Relaxed crystal structures

FeCo6 (I4/mmm), relaxed in r2SCAN:
{"group": "I4/mmm", "cell": {"a": 2.809, "c": 19.681}, "sites": [["Fe", "2a", 0, 0, 0], ["Co", "4e", 0, 0, 0.1445], ["Co", "4e", 0, 0, 0.2855], ["Co", "4e", 0, 0, 0.428]]}
